Relaxed structures from a DFT study of Cr on Ga's site at the threading edge (a-type) dislocation in GaN (P63mc)

They can include metastable forms and reference structures, such as a clean host or a free molecule. Learned potentials proposed many of the starting structures, and made any amorphous part.

The defect in the dipole's cell (CrGa339N340, net moment 3 μB), relaxed in r2SCAN:
680
Lattice="27.1054 0 -0.0001 1.511 27.6512 -0.0001 0 0 10.3674" pbc="T T T"
Ga 16.189 1.614 -0.001
Ga 22.858 1.604 -0.001
Ga 12.82 1.769 0
Ga 26.246 1.755 0
Ga 2.555 1.933 0
Ga 9.426 1.944 0
Ga 4.122 4.734 0.001
Ga 7.866 4.752 0.001
Ga 17.974 9.807 0.002
Ga 21.075 9.773 0.002
Ga 14.911 9.944 0.001
Ga 24.166 9.85 0.002
Ga 27.196 10.045 0.001
Ga 11.895 10.132 0.001
Ga 19.52 12.543 0.003
Ga 22.58 12.565 0.003
Ga 16.497 12.693 0.001
Ga 25.589 12.765 0.001
Ga 13.502 12.897 0.001
Ga 1.444 13.058 -0.001
Ga 10.528 13.127 0
Ga 4.453 13.269 -0.001
Ga 7.515 13.291 0
Ga 21.039 15.257 0
Ga 18.054 15.422 0.001
Ga 24.019 15.466 0
Ga 15.082 15.664 0.001
Ga 26.979 15.767 0.001
Ga 12.084 15.863 0.002
Ga 2.894 15.974 0.002
Ga 9.049 16.019 0.003
Ga 5.969 16.062 0.002
Ga 16.738 18.416 0.005
Ga 25.324 18.478 0.005
Ga 13.708 18.605 0.004
Ga 1.265 18.684 0.004
Ga 10.631 18.747 0.003
Ga 4.372 18.798 0.002
Ga 7.509 18.818 0.001
Ga 18.854 21.111 0.002
Ga 23.204 21.134 0
Ga 15.584 21.286 -0.001
Ga 12.351 21.446 0.001
Ga 2.64 21.489 0
Ga 9.14 21.541 0.002
Ga 5.864 21.562 0.001
Ga 21.031 23.7 0.005
Ga 17.53 23.897 0.005
Ga 24.54 23.916 0.005
Ga 14.149 24.077 0.001
Ga 27.94 24.102 0.001
Ga 4.189 24.245 0
Ga 10.813 24.226 0
Ga 7.505 24.277 0.001
Ga 19.346 26.494 -0.001
Ga 22.717 26.496 -0.001
Ga 15.942 26.662 0.002
Ga 26.136 26.667 0.002
Ga 2.438 26.843 0.001
Ga 12.556 26.837 0.001
Ga 5.833 26.99 0
Ga 9.176 26.987 0
N 17.977 9.816 1.947
N 21.078 9.779 1.946
N 24.171 9.858 1.945
N 14.906 9.955 1.948
N 11.877 10.147 1.946
N 27.212 10.054 1.944
N 3.036 10.378 1.925
N 8.943 10.422 1.925
N 5.989 10.654 1.901
N 19.527 12.56 1.938
N 22.574 12.581 1.937
N 16.504 12.704 1.943
N 25.583 12.774 1.94
N 13.51 12.915 1.946
N 1.436 13.068 1.938
N 10.534 13.139 1.939
N 4.439 13.299 1.931
N 7.527 13.321 1.931
N 21.038 15.292 1.921
N 18.049 15.428 1.933
N 24.023 15.471 1.932
N 15.086 15.684 1.945
N 26.973 15.782 1.941
N 12.092 15.878 1.944
N 2.885 15.99 1.94
N 9.061 16.038 1.942
N 5.971 16.082 1.941
N 19.574 18.108 1.911
N 22.487 18.125 1.91
N 16.697 18.44 1.942
N 25.361 18.498 1.94
N 13.694 18.62 1.946
N 1.278 18.695 1.944
N 4.372 18.803 1.945
N 10.639 18.754 1.945
N 18.594 21.156 1.93
N 23.459 21.177 1.929
N 15.506 21.301 1.95
N 26.564 21.343 1.948
N 19.52 1.533 1.964
N 16.192 1.589 1.965
N 22.855 1.577 1.965
N 12.818 1.747 1.965
N 26.248 1.728 1.964
N 2.56 1.908 1.968
N 9.421 1.923 1.968
N 5.995 2.084 1.974
N 17.881 4.28 1.96
N 21.164 4.266 1.96
N 24.472 4.336 1.961
N 14.585 4.372 1.961
N 0.731 4.495 1.964
N 11.241 4.535 1.965
N 4.168 4.707 1.972
N 7.817 4.726 1.973
N 19.524 7.01 1.954
N 22.734 7.031 1.954
N 16.322 7.075 1.955
N 25.956 7.144 1.955
N 13.119 7.213 1.956
N 2.094 7.361 1.953
N 9.891 7.414 1.954
N 5.212 7.798 1.952
N 6.781 7.809 1.953
N 7.521 18.834 1.951
N 12.349 21.446 1.952
N 2.641 21.485 1.951
N 9.189 21.525 1.959
N 5.807 21.56 1.953
N 21.03 23.641 1.982
N 17.517 23.887 1.969
N 24.551 23.902 1.969
N 14.144 24.064 1.962
N 27.945 24.085 1.961
N 4.183 24.233 1.96
N 10.816 24.211 1.961
N 7.505 24.251 1.964
N 19.351 26.463 1.97
N 22.712 26.464 1.97
N 15.942 26.639 1.966
N 26.136 26.639 1.966
N 2.436 26.817 1.964
N 12.556 26.814 1.965
N 5.831 26.963 1.967
N 9.179 26.962 1.967
Ga 19.916 19.933 2.496
Ga 22.141 19.949 2.495
Cr 7.497 20.697 2.534
Ga 17.85 0.675 2.591
Ga 21.191 0.674 2.591
Ga 14.472 0.828 2.593
Ga 24.583 0.826 2.593
Ga 0.885 1.003 2.594
Ga 11.085 1.003 2.594
Ga 4.308 1.167 2.591
Ga 7.679 1.168 2.591
Ga 16.216 3.439 2.592
Ga 19.519 3.382 2.592
Ga 22.83 3.424 2.592
Ga 12.88 3.588 2.592
Ga 26.185 3.566 2.593
Ga 2.484 3.75 2.597
Ga 9.497 3.767 2.596
Ga 5.995 3.965 2.597
Ga 17.908 6.123 2.593
Ga 21.135 6.108 2.593
Ga 14.685 6.217 2.592
Ga 24.374 6.177 2.592
Ga 0.53 6.332 2.591
Ga 11.448 6.378 2.591
Ga 3.82 6.531 2.592
Ga 8.174 6.553 2.594
Ga 19.52 8.848 2.595
Ga 16.401 8.916 2.596
Ga 22.65 8.868 2.595
Ga 25.758 8.98 2.596
Ga 13.323 9.057 2.596
Ga 1.702 9.187 2.597
Ga 10.291 9.248 2.597
Ga 4.612 9.555 2.59
Ga 7.378 9.572 2.59
Ga 17.98 11.648 2.595
Ga 21.058 11.607 2.594
Ga 24.132 11.689 2.594
Ga 14.946 11.798 2.595
Ga 27.153 11.896 2.593
Ga 11.946 11.998 2.593
Ga 3.009 12.2 2.592
Ga 8.973 12.244 2.592
Ga 5.989 12.41 2.592
Ga 19.513 14.376 2.592
Ga 22.575 14.397 2.591
Ga 16.501 14.537 2.593
Ga 25.582 14.605 2.591
Ga 13.527 14.763 2.593
Ga 1.437 14.898 2.592
Ga 10.531 14.971 2.593
Ga 4.449 15.104 2.594
Ga 7.509 15.128 2.593
Ga 21.037 17.088 2.576
Ga 18.06 17.246 2.588
Ga 24.013 17.287 2.588
Ga 15.137 17.529 2.593
Ga 26.933 17.617 2.593
Ga 12.125 17.713 2.593
Ga 2.855 17.811 2.593
Ga 5.951 17.908 2.594
Ga 9.063 17.866 2.594
Ga 16.992 20.262 2.589
Ga 25.072 20.312 2.588
Ga 13.879 20.45 2.588
Ga 28.2 20.517 2.589
Ga 4.261 20.627 2.595
Ga 10.733 20.578 2.596
Ga 19.162 22.913 2.593
Ga 22.902 22.932 2.593
Ga 15.769 23.12 2.586
Ga 26.309 23.158 2.586
Ga 2.549 23.312 2.587
Ga 12.443 23.276 2.588
Ga 5.84 23.389 2.593
Ga 9.16 23.368 2.593
Ga 21.03 25.547 2.589
Ga 17.601 25.721 2.591
Ga 24.468 25.733 2.591
Ga 14.209 25.897 2.592
Ga 27.88 25.915 2.592
Ga 4.16 26.068 2.592
Ga 7.505 26.101 2.59
Ga 10.84 26.052 2.592
N 17.912 6.127 4.546
N 21.128 6.114 4.546
N 14.709 6.217 4.545
N 24.349 6.182 4.545
N 0.449 6.323 4.541
N 11.533 6.364 4.542
N 3.563 6.49 4.522
N 8.437 6.51 4.523
N 19.516 8.842 4.539
N 16.403 8.906 4.539
N 22.644 8.862 4.538
N 13.341 9.042 4.538
N 25.743 8.968 4.536
N 1.664 9.167 4.532
N 10.333 9.224 4.534
N 4.54 9.54 4.502
N 7.454 9.556 4.503
N 17.969 11.631 4.534
N 21.057 11.594 4.533
N 24.141 11.673 4.532
N 14.939 11.782 4.536
N 27.159 11.88 4.533
N 11.942 11.978 4.537
N 3.006 12.194 4.524
N 8.979 12.237 4.525
N 5.99 12.374 4.512
N 19.501 14.348 4.523
N 22.589 14.369 4.522
N 16.495 14.525 4.531
N 25.591 14.595 4.53
N 13.519 14.745 4.537
N 1.444 14.888 4.531
N 10.524 14.96 4.534
N 4.455 15.086 4.528
N 7.501 15.108 4.529
N 21.039 17.013 4.493
N 18.085 17.243 4.517
N 23.991 17.286 4.516
N 15.152 17.516 4.538
N 26.918 17.609 4.535
N 12.126 17.706 4.54
N 2.853 17.805 4.536
N 5.948 17.891 4.536
N 9.053 17.852 4.538
N 20.246 19.856 4.545
N 21.815 19.867 4.544
N 17.139 20.25 4.546
N 24.928 20.303 4.545
N 13.915 20.449 4.549
N 28.167 20.519 4.548
N 4.278 20.634 4.549
N 7.502 20.667 4.508
N 17.846 0.699 4.559
N 21.195 0.7 4.559
N 14.472 0.851 4.557
N 24.583 0.854 4.556
N 0.885 1.03 4.558
N 11.086 1.027 4.558
N 4.312 1.202 4.562
N 7.675 1.201 4.563
N 19.519 3.398 4.553
N 22.828 3.443 4.553
N 16.217 3.455 4.553
N 12.888 3.603 4.554
N 26.177 3.585 4.553
N 2.47 3.765 4.561
N 9.512 3.778 4.561
N 5.996 4.024 4.574
N 10.718 20.587 4.551
N 19.21 22.939 4.565
N 22.856 22.959 4.564
N 15.787 23.129 4.557
N 26.291 23.171 4.555
N 2.547 23.331 4.552
N 12.445 23.292 4.553
N 5.855 23.403 4.553
N 9.149 23.386 4.553
N 21.031 25.58 4.566
N 17.605 25.741 4.56
N 24.464 25.757 4.559
N 14.21 25.919 4.557
N 27.878 25.941 4.556
N 4.166 26.092 4.558
N 7.505 26.129 4.555
N 10.835 26.075 4.558
Ga 4.885 7.715 5.086
Ga 7.111 7.731 5.087
Ga 16.189 1.614 5.183
Ga 19.52 1.555 5.183
Ga 22.858 1.604 5.183
Ga 12.82 1.769 5.183
Ga 26.246 1.755 5.184
Ga 2.555 1.933 5.183
Ga 9.426 1.944 5.183
Ga 5.995 2.119 5.181
Ga 17.881 4.293 5.182
Ga 21.162 4.281 5.182
Ga 14.591 4.386 5.18
Ga 24.465 4.354 5.18
Ga 0.711 4.508 5.178
Ga 11.262 4.545 5.178
Ga 4.122 4.734 5.184
Ga 7.866 4.752 5.185
Ga 19.522 7.014 5.183
Ga 22.72 7.036 5.182
Ga 16.333 7.076 5.182
Ga 25.911 7.146 5.18
Ga 13.166 7.211 5.179
Ga 1.947 7.352 5.18
Ga 10.042 7.402 5.18
Ga 17.974 9.807 5.186
Ga 21.075 9.773 5.186
Ga 14.911 9.944 5.185
Ga 24.166 9.85 5.186
Ga 27.196 10.045 5.185
Ga 11.895 10.132 5.185
Ga 3.014 10.377 5.179
Ga 8.969 10.418 5.179
Ga 5.991 10.577 5.168
Ga 19.52 12.543 5.186
Ga 22.58 12.565 5.186
Ga 16.497 12.693 5.185
Ga 25.589 12.765 5.184
Ga 13.502 12.897 5.184
Ga 1.444 13.058 5.183
Ga 10.527 13.127 5.184
Ga 4.453 13.269 5.183
Ga 7.515 13.291 5.183
Ga 21.039 15.257 5.184
Ga 18.054 15.422 5.185
Ga 24.019 15.466 5.184
Ga 15.082 15.664 5.185
Ga 26.979 15.767 5.185
Ga 12.084 15.863 5.186
Ga 2.894 15.975 5.186
Ga 9.048 16.019 5.186
Ga 5.97 16.062 5.184
Ga 19.649 18.093 5.182
Ga 22.416 18.111 5.182
Ga 16.738 18.416 5.189
Ga 25.324 18.478 5.189
Ga 13.707 18.605 5.188
Ga 1.265 18.684 5.188
Ga 10.631 18.746 5.188
Ga 4.372 18.797 5.186
Ga 7.509 18.828 5.171
Ga 18.854 21.111 5.186
Ga 23.205 21.134 5.185
Ga 15.584 21.287 5.184
Ga 26.49 21.334 5.184
Ga 12.351 21.447 5.186
Ga 2.641 21.49 5.185
Ga 9.124 21.536 5.172
Ga 5.884 21.555 5.171
Ga 21.031 23.7 5.189
Ga 17.53 23.897 5.189
Ga 24.54 23.916 5.189
Ga 14.149 24.077 5.184
Ga 27.941 24.102 5.184
Ga 4.189 24.244 5.185
Ga 10.814 24.225 5.185
Ga 7.505 24.28 5.183
Ga 19.346 26.494 5.183
Ga 22.717 26.496 5.183
Ga 15.942 26.662 5.186
Ga 26.136 26.667 5.186
Ga 2.438 26.843 5.185
Ga 12.556 26.838 5.185
Ga 5.833 26.99 5.183
Ga 9.176 26.988 5.183
N 19.52 1.533 7.148
N 16.192 1.589 7.149
N 22.856 1.576 7.149
N 12.817 1.746 7.149
N 26.249 1.727 7.148
N 17.881 4.279 7.144
N 21.164 4.265 7.143
N 24.472 4.335 7.145
N 14.585 4.372 7.145
N 0.731 4.494 7.147
N 11.241 4.535 7.148
N 19.524 7.01 7.138
N 22.734 7.031 7.138
N 16.322 7.075 7.139
N 25.956 7.144 7.138
N 13.119 7.213 7.14
N 2.094 7.361 7.136
N 9.892 7.414 7.138
N 5.212 7.797 7.136
N 6.781 7.808 7.136
N 17.977 9.816 7.131
N 21.078 9.779 7.13
N 24.171 9.858 7.129
N 14.906 9.955 7.132
N 11.877 10.147 7.13
N 27.212 10.054 7.127
N 3.036 10.378 7.108
N 8.943 10.421 7.109
N 5.989 10.653 7.085
N 19.527 12.56 7.121
N 22.574 12.581 7.121
N 16.504 12.705 7.126
N 25.582 12.775 7.123
N 13.509 12.916 7.129
N 1.436 13.068 7.121
N 10.533 13.139 7.123
N 4.439 13.297 7.114
N 7.527 13.319 7.114
N 21.038 15.293 7.104
N 18.048 15.429 7.117
N 24.023 15.471 7.116
N 15.085 15.685 7.129
N 26.973 15.783 7.125
N 12.09 15.881 7.128
N 2.886 15.991 7.124
N 9.058 16.036 7.125
N 5.971 16.074 7.124
N 19.573 18.109 7.095
N 22.487 18.126 7.094
N 16.695 18.441 7.126
N 25.363 18.498 7.124
N 13.688 18.621 7.13
N 1.282 18.696 7.128
N 4.38 18.802 7.129
N 7.511 18.831 7.124
N 10.627 18.757 7.13
N 18.591 21.155 7.115
N 23.462 21.176 7.114
N 15.497 21.3 7.134
N 26.574 21.343 7.133
N 12.322 21.448 7.138
N 2.67 21.485 7.136
N 5.897 21.55 7.132
N 9.115 21.535 7.133
N 14.14 24.062 7.146
N 27.95 24.082 7.145
N 4.193 24.223 7.145
N 10.811 24.209 7.146
N 7.507 24.265 7.145
N 15.941 26.638 7.15
N 26.138 26.638 7.149
N 2.44 26.814 7.148
N 12.555 26.814 7.149
N 2.56 1.908 7.151
N 9.421 1.923 7.152
N 5.994 2.085 7.158
N 4.168 4.707 7.156
N 7.817 4.726 7.157
N 21.03 23.64 7.165
N 17.515 23.886 7.153
N 24.553 23.901 7.152
N 19.35 26.463 7.154
N 22.712 26.463 7.154
N 5.83 26.965 7.151
N 9.179 26.965 7.151
Ga 19.916 19.934 7.679
Ga 22.141 19.95 7.678
Ga 17.85 0.675 7.775
Ga 21.191 0.674 7.775
Ga 14.472 0.828 7.776
Ga 24.584 0.825 7.777
Ga 0.886 1 7.778
Ga 11.085 1.003 7.778
Ga 4.308 1.168 7.775
Ga 7.68 1.17 7.775
Ga 16.216 3.439 7.775
Ga 19.52 3.382 7.776
Ga 22.83 3.424 7.775
Ga 12.88 3.588 7.776
Ga 26.185 3.565 7.776
Ga 2.483 3.75 7.78
Ga 9.498 3.768 7.78
Ga 5.995 3.965 7.781
Ga 17.908 6.123 7.776
Ga 21.135 6.108 7.776
Ga 14.685 6.217 7.776
Ga 24.374 6.177 7.776
Ga 0.53 6.332 7.775
Ga 11.448 6.378 7.775
Ga 3.819 6.531 7.776
Ga 8.174 6.553 7.777
Ga 19.52 8.848 7.779
Ga 16.401 8.916 7.779
Ga 22.65 8.868 7.779
Ga 25.758 8.98 7.78
Ga 13.323 9.058 7.78
Ga 1.702 9.187 7.781
Ga 10.291 9.248 7.781
Ga 4.612 9.555 7.774
Ga 7.378 9.572 7.773
Ga 17.98 11.648 7.779
Ga 21.058 11.607 7.778
Ga 24.132 11.69 7.778
Ga 14.945 11.799 7.778
Ga 27.153 11.896 7.776
Ga 11.946 11.999 7.777
Ga 3.009 12.199 7.776
Ga 8.973 12.243 7.776
Ga 5.989 12.409 7.776
Ga 19.513 14.376 7.775
Ga 22.575 14.397 7.775
Ga 16.5 14.538 7.776
Ga 25.583 14.606 7.775
Ga 13.526 14.765 7.776
Ga 1.438 14.899 7.776
Ga 10.53 14.971 7.776
Ga 4.448 15.102 7.778
Ga 7.508 15.124 7.778
Ga 21.037 17.089 7.76
Ga 18.059 17.247 7.772
Ga 24.014 17.288 7.771
Ga 15.133 17.531 7.777
Ga 26.935 17.619 7.777
Ga 12.119 17.718 7.777
Ga 2.859 17.814 7.777
Ga 5.953 17.897 7.773
Ga 9.053 17.861 7.773
Ga 16.987 20.262 7.772
Ga 25.077 20.312 7.772
Ga 13.865 20.452 7.771
Ga 28.215 20.518 7.771
Ga 4.3 20.629 7.767
Ga 10.697 20.587 7.768
Ga 7.503 20.656 7.778
Ga 19.161 22.913 7.777
Ga 22.903 22.931 7.776
Ga 15.766 23.12 7.77
Ga 26.312 23.157 7.77
Ga 2.556 23.312 7.773
Ga 12.438 23.279 7.773
Ga 5.861 23.383 7.77
Ga 9.146 23.369 7.771
Ga 21.031 25.546 7.773
Ga 17.6 25.72 7.775
Ga 24.469 25.732 7.775
Ga 14.208 25.896 7.775
Ga 27.882 25.913 7.775
Ga 4.164 26.062 7.775
Ga 7.505 26.108 7.775
Ga 10.838 26.051 7.775
N 17.846 0.699 9.742
N 21.195 0.7 9.742
N 14.471 0.851 9.74
N 24.583 0.853 9.74
N 0.885 1.03 9.741
N 11.085 1.027 9.742
N 4.312 1.201 9.746
N 7.675 1.2 9.746
N 19.519 3.398 9.737
N 22.828 3.443 9.736
N 16.217 3.455 9.737
N 12.888 3.603 9.737
N 26.177 3.585 9.737
N 2.47 3.764 9.745
N 9.512 3.778 9.745
N 17.912 6.127 9.73
N 21.128 6.114 9.729
N 14.709 6.217 9.729
N 24.349 6.182 9.728
N 0.449 6.323 9.725
N 11.533 6.364 9.726
N 3.563 6.49 9.705
N 8.437 6.51 9.706
N 19.516 8.842 9.723
N 16.403 8.906 9.723
N 22.644 8.862 9.722
N 13.341 9.042 9.722
N 25.743 8.968 9.72
N 1.664 9.167 9.716
N 10.333 9.224 9.717
N 4.54 9.54 9.686
N 7.454 9.556 9.686
N 17.969 11.631 9.718
N 21.057 11.594 9.717
N 24.141 11.673 9.716
N 14.939 11.782 9.72
N 27.159 11.88 9.717
N 11.942 11.978 9.72
N 3.006 12.194 9.707
N 8.979 12.237 9.709
N 5.99 12.374 9.696
N 19.501 14.348 9.707
N 22.589 14.369 9.706
N 16.495 14.525 9.715
N 25.591 14.595 9.713
N 13.519 14.745 9.721
N 1.444 14.888 9.715
N 10.524 14.96 9.718
N 4.454 15.086 9.712
N 7.501 15.108 9.713
N 21.039 17.013 9.677
N 18.085 17.243 9.701
N 23.991 17.286 9.7
N 15.152 17.516 9.722
N 26.918 17.609 9.719
N 12.125 17.706 9.723
N 2.853 17.805 9.72
N 5.949 17.891 9.72
N 9.051 17.853 9.72
N 20.246 19.856 9.728
N 21.814 19.867 9.727
N 17.139 20.25 9.729
N 24.929 20.303 9.728
N 13.914 20.448 9.731
N 28.167 20.519 9.729
N 4.279 20.632 9.721
N 10.715 20.586 9.724
N 7.5 20.666 9.748
N 19.21 22.939 9.749
N 22.856 22.959 9.748
N 15.787 23.129 9.74
N 26.291 23.171 9.739
N 2.548 23.331 9.736
N 12.444 23.292 9.738
N 5.856 23.402 9.733
N 9.148 23.383 9.737
N 21.031 25.58 9.75
N 17.605 25.741 9.743
N 24.464 25.757 9.743
N 14.21 25.919 9.74
N 27.879 25.941 9.74
N 4.166 26.092 9.74
N 7.505 26.127 9.741
N 10.835 26.075 9.741
N 5.996 4.024 9.757
Ga 4.885 7.715 10.27
Ga 7.111 7.731 10.271
Ga 19.52 1.555 10.366
Ga 5.995 2.118 10.364
Ga 17.881 4.293 10.365
Ga 21.162 4.281 10.365
Ga 14.591 4.386 10.364
Ga 24.465 4.354 10.364
Ga 0.711 4.508 10.362
Ga 11.262 4.545 10.361
Ga 19.522 7.014 10.366
Ga 22.72 7.036 10.366
Ga 16.333 7.076 10.365
Ga 25.911 7.146 10.364
Ga 13.166 7.211 10.363
Ga 1.947 7.352 10.364
Ga 10.042 7.402 10.364
Ga 3.014 10.377 10.363
Ga 8.969 10.418 10.363
Ga 5.991 10.577 10.351
Ga 19.649 18.093 10.365
Ga 22.416 18.11 10.366
Ga 26.49 21.333 10.366
